Relaxed structures: amorphous SiO2/HfO2 with an oxide layer of 50% Nd and 50% Sr

Each slab has the added oxide between SiO2 below and HfO2 above. Learned potentials melted, quenched and relaxed it. DFT then relaxed only its middle, for up to 12 steps.

A slab (Hf24Nd4O106Si24Sr4), relaxed in r2SCAN:
162
Lattice="10.5 0 0 0 10.5 0 0 0 29" pbc="T T F"
O 7.487 4.775 5.077
O 4.785 4.361 5.186
O 6.222 2.207 5.349
O 2.153 3.563 5.546
O 9.976 4.324 5.51
O 9.567 6.902 5.542
Si 6.265 3.812 5.635
O 0.274 1.742 5.836
Si 8.825 5.439 5.84
O 1.538 8.068 5.762
O 9.984 9.557 5.931
O 6.051 10.086 5.909
O 8.296 1.01 6.003
Si 0.625 3.317 6.08
Si 3.409 4.463 6.069
O 2.889 5.972 6.091
O 4.306 8.141 6.166
Si 6.728 1.001 6.333
Si 10.488 8.053 6.28
Si 9.77 0.587 6.423
Si 2.859 7.511 6.53
Si 5.507 8.925 6.912
O 6.395 3.799 7.256
O 8.242 5.737 7.326
O 6.797 7.999 7.35
O 0.604 3.731 7.634
O 3.838 4.085 7.603
O 0.049 7.833 7.932
O 9.853 0.628 8.03
O 6.477 1.127 7.961
Si 7.15 6.618 8.143
O 2.609 7.785 8.114
O 4.895 9.647 8.23
Si 5.287 4.387 8.265
O 5.663 5.964 8.331
Si 1.31 8.041 8.996
Si 5.637 0.238 9.144
O 1.657 1.71 9.071
Si 1.152 3.264 9.096
O 7.975 7.248 9.351
O 1.038 9.549 9.55
Sr 8.902 9.696 9.541
O 2.366 4.192 9.607
O 5.07 3.938 9.795
Si 1.264 0.544 10.119
O 4.762 1.139 10.144
O 6.441 9.719 10.227
O 0.092 3.385 10.326
O 1.682 7.136 10.287
O 4.368 7.976 10.464
Si 3.645 4.179 10.586
Si 8.214 6.995 10.941
O 10.404 0.933 11.009
O 8.5 5.417 11.024
O 2.477 0.452 11.161
Si 3.12 7.146 11.152
O 3.632 5.605 11.323
Si 5.692 8.544 11.256
O 9.334 8.023 11.372
Si 3.806 1.31 11.503
O 6.733 7.314 11.534
Si 10.181 2.464 11.6
O 3.569 2.93 11.612
O 8.659 2.928 11.955
Si 8.481 4.535 12.378
O 2.732 7.824 12.522
O 5.325 9.013 12.705
O 4.279 0.845 12.939
O 0.489 2.682 13.019
O 9.893 5.002 13.13
O 7.19 4.746 13.231
Sr 0.433 7.821 13.216
Sr 5.809 2.74 13.773
Hf 3.583 9.355 13.82
O 1.649 9.794 14.015
Si 0.182 3.917 14.092
Nd 6.117 6.561 14.516
O 4.856 4.634 14.682
O 7.711 8.268 14.734
O 1.421 4.516 14.883
O 4.022 7.612 14.872
O 9.626 3.628 15.321
O 7.19 2.501 15.589
O 10.419 7.479 15.596
O 3.753 9.967 15.694
Hf 9.029 8.805 15.998
O 9.744 0.112 16.141
Nd 1.559 0.399 16.051
Si 8.135 3.622 16.118
O 7.694 5.229 16.164
Nd 3.478 4.259 16.287
O 3.355 1.977 16.699
Nd 0.145 5.626 16.768
Hf 3.821 8.157 16.796
O 5.664 7.092 16.974
O 2.531 6.327 17.163
O 2.032 9.061 17.415
O 8.584 3.375 17.677
O 5.281 4.58 17.929
O 8.593 8.709 17.93
O 5.02 9.58 17.881
Hf 6.821 5.867 18.002
O 1.638 4.125 18.117
Hf 4.067 0.908 18.24
Sr 8.344 0.779 18.365
O 1.797 0.825 18.641
O 5.829 1.817 18.631
O 8.954 5.936 18.572
Hf 2.256 6.045 19.173
O 0.644 7.35 19.228
O 3.513 7.627 19.22
Hf 1.795 9.295 19.373
O 10.082 2.265 19.52
Hf 9.057 3.997 19.547
O 6.935 7.25 19.535
Hf 1.536 2.733 19.567
Hf 5.212 3.457 19.57
Hf 9.124 7.919 19.615
Hf 5.504 8.688 19.607
O 3.551 2.313 19.665
O 7.064 4.48 19.943
O 10.382 9.677 19.996
O 3.666 10.053 20.034
O 0.32 4.76 20.113
O 3.584 4.848 20.084
O 7.005 9.921 20.058
O 5.333 3.448 21.671
O 8.828 3.45 21.67
O 1.83 3.451 21.673
O 1.835 8.701 21.677
O 5.328 8.699 21.671
O 8.829 8.699 21.674
O 1.83 0.729 21.869
O 5.328 0.727 21.87
O 8.83 0.726 21.867
O 1.831 5.979 21.868
O 5.331 5.976 21.865
O 8.831 5.978 21.868
Hf 0.08 4.866 22.155
Hf 3.58 4.864 22.154
Hf 7.079 4.864 22.154
Hf 0.08 10.116 22.158
Hf 3.579 10.114 22.159
Hf 7.078 10.115 22.156
Hf 1.83 2.202 23.258
Hf 5.329 2.202 23.258
Hf 8.829 2.202 23.255
Hf 1.832 7.45 23.26
Hf 5.331 7.451 23.256
Hf 8.83 7.451 23.259
O 0.077 3.498 23.629
O 3.581 3.497 23.63
O 7.08 3.499 23.632
O 0.079 8.747 23.633
O 3.583 8.746 23.636
O 7.077 8.748 23.63
O 0.079 1.057 23.682
O 3.578 1.055 23.684
O 7.08 1.056 23.68
O 0.081 6.305 23.682
O 3.582 6.303 23.68
O 7.081 6.306 23.68

A slab (Hf24Nd4O106Si24Sr4), relaxed in r2SCAN:
162
Lattice="10.5 0 0 0 10.5 0 0 0 29" pbc="T T F"
O 8.751 1.072 5.062
O 0.899 1.515 5.179
O 9.747 3.645 5.27
O 7.981 8.925 5.34
O 6.188 0.344 5.54
O 9.071 6.394 5.546
O 3.649 1.097 5.594
Si 9.928 2.061 5.65
Si 7.746 10.481 5.779
O 7.373 4.471 5.919
Si 8.949 4.845 6.051
Si 2.13 1.106 6.178
Si 8.864 7.868 6.221
O 10.311 8.581 6.3
Si 5.07 1.144 6.392
O 5.533 2.681 6.559
O 1.906 10.106 6.754
Si 6.373 3.944 7.069
O 9.815 1.931 7.279
O 2.064 2.247 7.311
O 8.029 0.079 7.385
O 5.334 5.141 7.41
Si 0.784 9.171 7.437
O 9.45 4.824 7.608
O 8.181 7.773 7.706
O 4.922 0.519 7.892
O 1.421 7.861 8.123
Si 9.256 0.728 8.218
O 7.304 3.575 8.363
O 10.433 10.126 8.449
O 3.167 4.187 8.559
Si 4.35 5.271 8.679
Si 2.384 2.801 8.774
O 3.718 6.763 8.758
Si 8.463 4.546 8.884
Si 2.661 7.858 9.17
Si 4.121 0.288 9.287
Si 8.346 7.408 9.322
O 3.273 9.372 9.312
O 7.793 5.897 9.396
O 3.081 1.533 9.537
O 1.052 3.256 9.559
O 8.948 1.203 9.721
O 9.882 7.371 9.873
O 5.061 4.995 10.082
O 9.011 3.795 10.183
O 7.444 8.249 10.373
O 5.15 0.303 10.514
O 2.015 7.304 10.519
Si 8.979 2.336 10.876
Si 0.488 6.983 11.03
Si 0.85 3.768 11.096
O 0.416 5.344 11.262
O 10.403 2.492 11.696
Si 5.29 5.144 11.678
O 2.229 3.501 11.844
O 7.856 1.97 11.919
O 6.131 6.496 11.914
Si 6.918 7.913 11.921
O 6.03 3.764 12.056
Si 5.021 10.451 12.111
O 0.475 8.034 12.24
Nd 1.226 10.23 12.189
O 5.888 9.1 12.34
O 3.471 10.296 12.538
O 3.958 5.24 12.593
Si 6.647 2.527 12.893
O 8.15 7.811 12.934
O 5.696 1.164 12.994
Si 2.875 4.139 13.217
O 3.526 2.958 14.061
O 1.804 4.943 14.108
O 7.161 2.971 14.315
O 1.134 10.286 14.262
Sr 1.817 7.332 14.386
Si 8.511 7.62 14.574
O 10.093 7.662 14.889
O 7.881 6.209 15.048
Nd 3.063 0.9 15.29
O 7.984 8.978 15.303
Sr 6.575 0.449 15.598
Sr 9.591 3.3 15.583
Nd 6.366 4.828 15.9
O 4.404 9.531 15.867
O 4.461 6.267 16.022
Nd 10.072 9.835 16.101
O 8.764 1.167 16.213
Sr 2.934 4.191 16.262
O 1.42 2.109 16.364
O 4.699 2.164 16.407
O 2.051 8.044 16.758
Hf 4.138 7.963 17.017
O 7.537 3.334 17.067
O 10.086 3.178 18.029
O 2.474 5.732 18.042
O 6.766 5.785 18.032
O 9.781 8.458 18.007
O 2.875 0.528 18.112
O 6.533 0.769 18.122
O 10.145 0.585 18.244
Hf 8.339 1.964 18.209
O 9.9 5.947 18.177
O 6.47 8.486 18.202
Hf 4.643 1.734 18.325
Hf 1.058 7.144 18.37
Hf 1.24 1.996 18.468
O 3.067 3.111 18.484
Hf 8.116 7.247 18.55
O 3.8 8.326 18.955
O 5.463 3.123 19.386
Hf 6.607 9.886 19.648
Hf 9.922 4.518 19.672
Hf 2.851 4.724 19.733
Hf 6.5 4.705 19.729
O 1.179 8.645 19.732
Hf 9.955 9.779 19.745
O 8.206 3.43 19.757
Hf 2.874 9.824 19.764
O 1.14 3.445 19.97
O 8.236 8.632 20.041
O 4.73 0.368 20.097
O 8.235 0.654 20.09
O 1.22 0.673 20.211
O 4.669 5.647 20.205
O 1.183 5.987 20.198
O 8.225 5.99 20.204
O 2.957 9.979 21.848
O 6.461 9.978 21.848
O 9.956 9.984 21.85
O 2.955 4.727 21.852
O 6.457 4.729 21.85
O 9.963 4.735 21.855
O 2.958 2.005 22.045
O 6.46 2.005 22.044
O 9.959 2.012 22.041
O 2.958 7.254 22.047
O 6.46 7.255 22.045
O 9.96 7.26 22.044
Hf 1.206 0.894 22.33
Hf 4.708 0.892 22.332
Hf 8.21 0.892 22.334
Hf 1.208 6.142 22.339
Hf 4.708 6.141 22.335
Hf 8.21 6.143 22.334
Hf 2.958 3.477 23.436
Hf 6.459 3.476 23.434
Hf 9.96 3.478 23.436
Hf 2.959 8.728 23.432
Hf 6.46 8.727 23.433
Hf 9.96 8.73 23.434
O 1.209 4.771 23.815
O 4.707 4.769 23.808
O 8.206 4.77 23.806
O 1.207 10.022 23.803
O 4.708 10.02 23.805
O 8.207 10.021 23.809
O 1.207 2.328 23.86
O 4.709 2.328 23.858
O 8.211 2.329 23.861
O 1.209 7.582 23.863
O 4.709 7.579 23.859
O 8.21 7.579 23.861

A slab (Hf24Nd4O106Si24Sr4), relaxed in r2SCAN:
162
Lattice="10.5 0 0 0 10.5 0 0 0 30" pbc="T T F"
O 8.5 3.417 5.242
O 6.526 1.433 5.76
Si 7.221 2.867 6.161
O 3.839 0.305 6.329
O 5.876 3.805 6.374
Si 9.366 3.855 6.631
Si 5.399 0.698 6.726
O 9.153 5.465 6.783
O 0.466 3.497 6.851
O 6.089 9.77 6.994
O 1.533 9.385 7.181
Si 2.679 0.043 7.477
O 8.234 2.994 7.513
O 3.312 3.668 7.474
O 7.688 7.738 7.572
O 1.906 1.447 7.709
Si 4.943 3.433 7.685
Si 1.785 3.06 7.776
O 5.182 1.82 7.916
Si 8.811 6.591 7.904
O 10.291 7.312 8.096
Si 6.584 8.789 8.161
Si 1.046 8.331 8.36
O 2.461 7.602 8.803
O 5.242 8.067 8.784
O 3.459 9.999 8.823
O 5.672 4.279 8.864
O 8.081 5.749 9.102
O 7.314 9.8 9.21
O 1.367 3.552 9.272
Si 3.756 8.474 9.355
O 0.505 9.265 9.573
Si 6.985 4.684 9.767
O 7.806 3.346 10.134
Si 7.733 9.282 10.709
Si 1.043 3.071 10.785
O 10.084 2.34 10.946
O 8.059 7.753 10.967
O 3.958 8.397 10.972
O 2.269 2.089 11.129
Si 0.097 9.382 11.138
O 6.597 5.38 11.191
O 9.093 10.038 11.16
O 4.197 0.337 11.27
Si 8.619 2.954 11.488
O 0.578 7.909 11.634
O 1.217 4.429 11.682
O 6.473 9.635 11.741
Si 3.565 1.638 11.944
Nd 9.495 6.251 11.918
Si 4.839 9.481 11.876
O 4.792 2.68 11.965
O 0.849 10.309 12.271
O 7.433 2.238 12.438
O 9.081 4.136 12.397
Si 6.335 5.755 12.773
O 2.876 6.125 13
O 5.765 7.196 13.009
Si 5.984 2.78 13.073
Si 1.837 4.957 13.124
Nd 2.282 8.289 13.292
O 4.369 9.379 13.391
O 3.077 1.364 13.481
O 5.824 4.372 13.465
O 7.793 5.912 13.671
Si 0.278 0.181 13.839
O 0.461 5.536 13.809
O 9.67 7.689 13.976
Nd 7.512 8.663 13.983
O 9.205 10.456 14.011
O 0.519 1.827 14.102
O 2.369 3.752 14.05
O 5.788 1.955 14.441
Si 2.064 2.228 14.496
O 1.396 9.962 14.743
Si 0.015 6.679 14.907
Sr 8.406 2 15.185
Si 7.905 5.648 15.323
Nd 4.288 0.211 15.402
O 1.377 7.393 15.394
O 6.397 9.519 15.722
O 7.134 6.981 15.847
O 7.42 4.264 15.906
O 9.451 5.91 15.878
O 2.577 1.903 15.959
O 3.955 8.541 16.348
Sr 4.986 3.56 16.468
Hf 2.771 6.924 16.873
O 1.623 5.345 16.956
O 4.533 6.032 16.996
Hf 5.824 8.017 16.955
O 9.033 0.912 17.124
O 4.913 1.25 17.338
Sr 0.977 0.459 18
Sr 8.336 5.411 18.604
O 6.289 6.891 18.649
O 9.72 9.122 18.629
O 6.417 9.361 18.557
Hf 8.326 0.099 18.708
O 10.235 3.827 18.683
O 6.124 4.164 18.755
O 3.229 9.804 18.842
O 3.176 4.223 18.879
Hf 1.224 5.118 18.861
O 2.775 6.942 18.905
Hf 4.987 0.361 19.061
Hf 4.717 5.618 19.214
O 6.85 1.35 19.448
O 0.054 6.582 19.374
O 9.562 1.127 19.833
O 1.534 1.88 19.915
Hf 3.122 8.477 20.341
O 4.577 1.83 20.357
Hf 10.162 2.828 20.41
Hf 6.413 3.026 20.385
Hf 6.573 8.095 20.406
Hf 9.856 8.174 20.36
Hf 2.993 3.004 20.482
O 8.176 6.95 20.511
O 4.712 7.059 20.62
O 8.271 3.825 20.754
O 1.246 9.072 20.835
O 8.145 9.482 20.821
O 1.3 4.304 20.89
O 4.788 4.349 20.93
O 4.851 9.571 20.871
O 3.009 3.043 22.54
O 6.506 3.047 22.543
O 10.012 3.05 22.538
O 3.011 8.294 22.531
O 6.51 8.298 22.535
O 10.01 8.3 22.539
O 3.012 0.321 22.733
O 6.512 0.326 22.728
O 10.012 0.326 22.725
O 3.01 5.569 22.727
O 6.512 5.573 22.73
O 10.009 5.577 22.736
Hf 1.257 4.458 23.022
Hf 4.76 4.454 23.021
Hf 8.261 4.46 23.024
Hf 1.261 9.709 23.017
Hf 4.762 9.708 23.017
Hf 8.262 9.709 23.018
Hf 3.011 1.792 24.124
Hf 6.512 1.791 24.123
Hf 10.012 1.793 24.12
Hf 3.011 7.042 24.115
Hf 6.511 7.045 24.119
Hf 10.011 7.047 24.124
O 1.259 0.643 24.546
O 4.764 0.645 24.545
O 8.262 0.644 24.546
O 1.257 3.085 24.496
O 4.756 3.087 24.5
O 8.263 3.085 24.494
O 1.263 5.896 24.547
O 4.761 5.896 24.541
O 1.263 8.337 24.49
O 4.76 8.337 24.489
O 8.26 8.339 24.492
O 8.258 5.897 24.552

A slab (Hf24Nd4O106Si24Sr4), relaxed in r2SCAN:
162
Lattice="10.5 0 0 0 10.5 0 0 0 29" pbc="T T F"
O 1.021 2.878 5.146
O 8.848 3.365 5.126
O 9.662 0.844 5.276
O 3.728 3.622 5.311
O 1.872 5.429 5.333
O 8.934 8.699 5.273
O 8.555 5.945 5.355
O 5.6 1.878 5.614
O 6.349 4.383 5.608
Si 10.038 2.383 5.666
Si 2.183 3.877 5.741
Si 7.954 4.515 5.872
O 3.03 7.819 5.96
Si 8.817 10.15 6.008
Si 5.149 3.364 6.059
Si 9.135 7.288 6.075
O 4.617 9.996 6.128
O 7.244 10.468 6.125
Si 1.817 6.752 6.288
O 0.26 7.228 6.252
Si 5.798 0.552 6.505
Si 4.233 8.568 6.795
O 5.679 7.827 6.99
O 10.024 2.492 7.294
O 2.139 3.711 7.362
O 8.223 7.359 7.434
O 8.171 4.303 7.487
O 9.385 9.998 7.509
O 4.959 3.397 7.687
O 2.187 6.271 7.799
O 5.723 0.973 8.087
Si 9.48 3.697 8.236
Si 6.803 7.678 8.159
O 0.044 4.913 8.338
O 3.749 8.803 8.309
O 1.15 9.013 8.307
Si 1.66 4.864 8.395
O 6.344 6.142 8.709
Si 5.407 4.711 8.783
Si 10.202 9.527 8.79
O 6.801 8.979 9.101
O 3.945 5.24 9.164
Si 2.484 8.745 9.35
Si 6.367 0.141 9.367
O 7.806 0.865 9.41
O 10.327 0.504 9.661
O 9.332 3.049 9.698
O 9.565 8.544 9.877
O 1.864 4.731 9.995
Si 9.106 1.457 10.097
O 6.037 3.991 10.115
O 2.519 7.276 10.228
Si 3.175 5.784 10.58
O 2.441 9.737 10.599
O 5.791 10.459 10.824
O 4.728 6.016 11.322
Nd 7.908 8.514 11.392
O 9.127 6.407 11.543
Si 5.644 4.675 11.556
O 8.825 1.746 11.666
Sr 0.156 4.181 11.689
Sr 0.926 8.338 12.021
O 2.506 5.332 12.159
O 4.614 3.651 12.328
Sr 4.046 0.257 12.442
O 6.974 5.001 12.393
O 9.342 9.863 12.471
Si 8.288 5.878 12.837
Si 9.328 0.894 12.975
O 0.276 1.708 13.142
Si 3.404 4.385 13.205
O 2.392 3.102 13.532
O 7.815 7.278 13.533
O 9.293 4.917 13.662
O 2.899 8.7 13.789
O 5.472 0.309 14.33
O 8.478 1.179 14.29
Si 1.399 2.036 14.297
O 4.011 5.231 14.378
O 2.178 0.613 14.498
O 0.402 8.975 14.498
Si 1.891 9.488 14.815
Nd 3.867 7.213 15.446
Hf 6.87 0.635 15.528
Nd 9.088 7.795 15.512
O 0.77 2.65 15.618
Nd 9.097 3.699 15.638
O 7.6 9.354 16.114
O 7.281 2.507 16.221
O 8.315 5.787 16.337
O 2.168 6.247 16.294
O 2.317 9.153 16.316
O 6.245 0.563 17.683
Sr 2.333 2.505 17.696
O 3.908 7.608 17.945
O 9.124 7.908 17.9
O 9.004 3.787 17.99
O 3.863 4.315 17.975
O 3.435 0.421 18.119
O 8.776 0.647 18.058
O 6.574 7.522 18.055
O 6.51 4.191 18.172
Hf 2.562 5.846 18.178
Hf 7.496 9.396 18.239
Hf 7.429 2.332 18.27
Hf 7.677 5.809 18.27
Hf 2.51 9.156 18.354
O 1.086 4.617 18.52
O 1.452 7.363 19.014
O 0.71 9.696 19.107
O 0.703 2.171 19.395
Hf 4.783 0.648 19.575
Hf 9.985 0.672 19.639
Hf 10.167 3.89 19.603
Hf 4.984 4.118 19.615
Hf 5.126 7.543 19.641
Hf 10.148 7.814 19.578
O 6.047 2.254 19.709
O 6.06 9.427 19.698
O 9.127 5.902 19.843
O 6.228 5.871 19.935
O 3.615 2.392 20.092
O 8.704 2.357 20.099
O 3.644 5.897 20.074
O 3.558 9.274 20.108
O 8.771 9.358 20.062
O 4.734 0.62 21.741
O 9.981 0.617 21.721
O 4.731 4.118 21.74
O 9.981 4.112 21.725
O 4.734 7.614 21.739
O 9.982 7.617 21.723
O 2.205 0.616 21.928
O 7.452 0.613 21.925
O 2.207 4.112 21.931
O 7.452 4.114 21.918
O 2.208 7.617 21.93
O 7.453 7.613 21.915
Hf 3.324 2.364 22.226
Hf 8.57 2.364 22.203
Hf 3.324 5.865 22.223
Hf 8.572 5.863 22.203
Hf 3.322 9.366 22.223
Hf 8.57 9.363 22.202
Hf 0.729 0.613 23.311
Hf 5.988 0.612 23.322
Hf 0.733 4.111 23.313
Hf 5.989 4.113 23.32
Hf 0.733 7.614 23.311
Hf 5.99 7.611 23.318
O 1.881 2.361 23.747
O 4.694 2.368 23.7
O 7.137 2.365 23.736
O 9.939 2.363 23.678
O 1.879 5.864 23.74
O 4.693 5.865 23.699
O 7.138 5.863 23.734
O 9.94 5.864 23.677
O 1.878 9.364 23.744
O 4.693 9.366 23.695
O 7.136 9.358 23.736
O 9.937 9.369 23.677

A slab (Hf24Nd4O106Si24Sr4), relaxed in r2SCAN:
162
Lattice="10.5 0 0 0 10.5 0 0 0 30" pbc="T T F"
O 0.058 4.29 5.498
O 0.013 8.662 5.49
O 9.067 2.102 5.606
O 8.322 10.027 5.569
O 1.52 6.485 5.741
O 8.272 7.332 5.764
O 2.578 8.879 5.83
O 6.614 1.457 5.888
O 2.605 4.09 5.863
O 8.034 4.657 5.96
Si 9.034 8.709 6.14
Si 8.101 0.973 6.243
Si 9.26 3.594 6.167
Si 1.323 4.971 6.238
Si 1.286 8.006 6.218
O 4.25 2.17 6.347
O 4.821 10.1 6.253
O 4.728 7.453 6.384
Si 5.319 1.043 6.743
O 4.949 4.838 6.686
Si 3.943 8.838 6.68
Si 3.852 3.66 6.775
Si 8.076 6.075 6.767
Si 5.199 6.271 7.39
O 6.773 6.34 7.651
O 9.481 3.463 7.784
O 9.29 6.03 7.849
O 1.049 8.034 7.831
O 9.126 8.83 7.764
O 8.233 0.871 7.865
O 1.112 4.947 7.866
O 5.707 0.946 8.333
O 3.523 3.583 8.336
O 3.565 8.89 8.259
Si 10.117 4.784 8.488
O 4.507 6.543 8.837
Si 10.39 8.672 8.767
O 0.202 10.275 8.917
Si 7.152 0.854 9.085
O 1.491 1.993 9.112
Si 4.014 7.97 9.526
Si 2.834 2.777 9.561
O 7.552 2.357 9.795
Si 0.588 0.937 9.886
O 9.746 4.419 10.02
O 10.143 7.907 10.127
O 3.932 1.725 10.189
O 7.288 10.271 10.259
O 5.296 8.215 10.486
Si 8.844 3.055 10.56
O 2.788 8.353 10.552
O 9.948 1.823 10.652
O 2.338 3.675 10.816
O 1.467 0.277 11.085
Si 2.411 9.531 11.605
Si 4.381 1.334 11.694
O 8.362 3.693 11.933
Si 5.83 7.711 11.941
Si 7.153 10.481 11.904
O 5.962 1.171 11.986
O 6.782 6.423 11.951
Sr 9.396 6.563 11.976
O 3.717 10.418 12.131
Si 2.667 3.733 12.421
O 3.199 5.269 12.521
O 6.525 9.08 12.534
O 4.043 2.716 12.553
Nd 6.227 4.136 12.642
O 8.419 0.36 12.723
O 1.627 8.966 12.845
O 4.571 7.471 12.994
Sr 0.114 1.144 13.107
O 1.597 3.243 13.472
Si 3.851 6.161 13.739
O 10.106 7.35 14.238
O 4.971 5.193 14.342
O 6.943 3.234 14.482
O 9.557 2.4 14.772
O 2.736 6.671 14.776
Hf 1.149 8.582 14.764
O 9.036 4.954 14.913
Sr 5.219 9.215 14.934
Si 8.384 3.503 15.137
O 0.292 10.282 15.265
O 2.886 9.172 15.737
Hf 9.599 6.559 16.044
Nd 8.854 0.689 16.235
O 6.648 0.013 16.292
Nd 0.86 3.29 16.257
O 7.874 7.453 16.263
Sr 4.679 3.72 16.358
O 0.841 7.597 16.53
O 5.021 7.55 16.63
O 2.725 2.19 16.709
O 8.258 3.086 16.69
Hf 3.011 7.259 16.861
O 0.116 5.171 17.355
Nd 2.001 0.114 17.5
O 0.079 1.557 17.631
O 6.464 4.966 17.571
O 3.259 5.455 17.737
Hf 6.616 6.955 17.78
Hf 6.292 0.077 18.233
O 5.551 2.22 18.182
O 2.599 8.406 18.423
O 4.261 10.328 18.424
O 7.968 1.235 18.474
Hf 7.285 3.372 18.495
O 8.653 6.594 18.684
O 7.152 8.812 18.814
O 9.293 3.527 19.272
O 5.036 6.997 19.304
Hf 10.21 5.365 19.358
O 9.943 9.949 19.378
Hf 9.696 1.464 19.536
Hf 4.163 1.684 19.7
Hf 3.575 5.442 19.777
O 2.226 1.078 19.867
Hf 8.968 8.286 19.916
Hf 3.92 8.587 19.871
O 1.639 4.642 20.042
O 5.752 0.554 20.235
O 4.14 3.577 20.155
O 6.899 4.186 20.213
O 0.132 7.244 20.251
O 2.806 7.113 20.737
O 8.28 1.437 21.159
O 0.22 2.006 21.33
O 3.178 9.732 21.399
O 10.277 5.15 21.537
O 8.152 6.393 21.581
O 8.324 9.223 21.637
O 4.735 5.607 21.697
O 5.639 8.981 21.778
Hf 1.243 3.775 21.943
Hf 6.669 0.327 22.046
Hf 1.528 0.43 21.978
Hf 6.227 4.088 21.963
O 5.532 2.166 22.118
Hf 1.135 7.037 22.2
O 0.676 9.006 22.314
O 2.555 2.326 22.47
Hf 6.806 7.51 22.725
Hf 9.226 2.011 22.888
O 2.171 5.232 22.949
O 7.86 3.507 23.01
Hf 9.015 5.319 23.105
Hf 4.014 9.146 23.181
Hf 9.399 9.29 23.347
O 6.737 5.582 23.412
O 2.718 7.56 23.407
O 0.047 0.562 23.499
O 10.322 3.7 23.531
Hf 4.025 5.819 23.512
O 8.049 0.468 23.554
Hf 4.141 1.917 23.551
O 10.098 6.979 23.591
O 2.819 0.209 23.711
O 5.333 0.227 23.672
O 5.103 7.532 23.945
O 4.472 3.867 24.026
O 7.865 8.268 24.118

A slab (Hf24Nd4O106Si24Sr4), relaxed in r2SCAN:
162
Lattice="10.5 0 0 0 10.5 0 0 0 29" pbc="T T F"
O 4.976 3.59 5.179
O 7.311 4.863 5.231
O 5.118 6.359 5.239
O 6.064 8.851 5.291
O 5.819 0.955 5.38
O 8.28 0.032 5.512
O 8.697 2.614 5.485
O 0.345 1.408 5.558
O 3.318 1.573 5.657
Si 5.746 4.946 5.696
Si 4.845 2.131 5.931
O 3.46 8.271 5.894
Si 6.719 10.214 5.916
Si 8.514 4.124 6.043
O 9.864 5.05 5.989
Si 5.002 7.804 5.969
Si 9.296 1.217 6.061
Si 1.825 1.175 6.235
O 1.703 10.051 6.241
O 1.164 7.209 6.446
Si 2.095 8.552 6.721
Si 0.31 5.913 7.02
O 5.679 4.941 7.328
O 5.481 2.404 7.441
O 1.847 2.175 7.523
O 7.958 3.794 7.539
O 5.318 7.782 7.569
O 6.62 9.999 7.553
O 9.252 0.925 7.691
O 1.253 4.799 7.753
Si 6.4 3.652 8.012
O 9.771 6.56 8.046
O 2.117 8.838 8.32
Si 1.799 3.466 8.502
Si 5.643 9.071 8.502
O 8.858 8.914 8.72
O 4.357 10.012 8.82
Si 8.989 0.013 8.988
O 3.197 3.618 9.345
Si 9.481 7.496 9.346
O 0.687 3.015 9.645
O 6.238 3.696 9.618
Si 3.057 9.219 9.569
O 7.644 0.486 9.757
O 10.271 0.471 9.89
O 6.161 8.687 9.953
O 3.649 7.83 10.134
O 5.663 6.266 10.236
O 0.378 7.394 10.241
O 8.36 6.91 10.345
Nd 4.35 1.45 10.545
Si 10.358 1.971 10.564
O 2.733 10.264 10.725
O 8.803 2.491 10.813
Si 6.011 4.828 10.815
Si 5.151 7.69 10.813
O 1.967 5.248 10.894
Si 3.063 4.082 11.003
Si 7.758 1.264 11.195
Si 0.814 6.294 11.396
O 4.602 4.389 11.495
O 6.267 1.516 11.685
O 2.871 2.684 11.742
O 7.324 4.943 11.743
O 9.945 5.456 11.781
Si 8.431 6.181 11.826
O 0.36 1.727 12.081
O 8.59 0.296 12.24
O 5.11 8.147 12.303
O 1.424 7.019 12.679
Si 10 0.704 13.082
O 8.285 7.093 13.092
Sr 2.729 9.161 13.241
Sr 6.953 9.143 13.519
O 0.328 9.978 13.642
Sr 9.87 3.871 13.897
O 1.642 4.633 13.949
Si 1.849 6.219 14.147
O 3.427 6.599 14.239
O 9.495 1.6 14.315
O 3.541 0.574 14.461
Sr 3.478 2.977 14.505
O 5.666 3.405 15.213
O 0.81 6.936 15.179
O 5.348 8.953 15.323
O 8.542 4.714 15.56
O 6.379 6.337 15.71
O 8.078 9.345 15.667
O 2.712 8.594 15.794
Hf 4.558 7.154 15.854
Nd 10.179 0.129 16.026
Nd 8.873 6.953 15.976
Hf 6.744 4.423 16.337
Hf 3.442 10.418 16.288
O 1.761 0.99 16.565
O 3.089 6.043 16.92
Hf 6.593 9.374 17.039
O 5.266 0.52 17.157
Hf 1.556 7.544 17.205
O 0.081 6.051 17.388
O 10.304 8.698 17.457
O 9.783 1.759 17.582
O 4.929 8.242 17.664
O 5.326 5.026 17.792
O 7.703 7.873 17.953
O 3.511 2.457 18.065
O 2.461 9.443 18.172
O 8.09 5.107 18.417
O 6.928 2.638 18.502
O 7.675 10.375 18.555
Nd 1.391 1.905 18.747
Hf 5.11 1.718 18.816
Hf 3.325 5.195 18.787
O 1.569 4.28 18.877
Hf 10.073 5.171 19.023
Hf 8.596 1.649 19.13
O 2.39 7.004 19.091
Hf 9.072 8.777 19.101
Hf 3.79 8.58 19.281
Hf 6.364 5.124 19.431
O 9.976 0.057 19.756
O 9.85 3.228 19.775
O 4.919 3.676 19.841
O 4.936 6.66 19.789
O 9.88 7.015 19.805
O 4.682 10.431 19.761
O 3.346 1.684 21.399
O 8.597 1.68 21.398
O 3.349 5.177 21.394
O 8.596 5.182 21.394
O 3.346 8.694 21.391
O 8.595 8.692 21.39
O 0.622 1.682 21.597
O 5.872 1.679 21.588
O 0.619 5.179 21.591
O 5.87 5.175 21.595
O 0.619 8.684 21.587
O 5.869 8.679 21.591
Hf 4.753 3.426 21.885
Hf 10.005 3.429 21.886
Hf 4.759 6.928 21.881
Hf 10.006 6.932 21.878
Hf 4.753 10.43 21.88
Hf 10.003 10.432 21.882
Hf 2.09 1.681 22.985
Hf 7.337 1.677 22.98
Hf 2.091 5.179 22.976
Hf 7.341 5.176 22.979
Hf 2.09 8.684 22.975
Hf 7.341 8.681 22.976
O 3.383 6.933 23.346
O 8.633 6.933 23.347
O 0.941 3.433 23.411
O 3.381 3.431 23.357
O 6.189 3.425 23.41
O 8.629 3.431 23.354
O 0.944 6.932 23.399
O 6.194 6.927 23.406
O 0.937 10.429 23.409
O 3.379 10.432 23.353
O 6.186 10.43 23.405
O 8.628 10.429 23.355
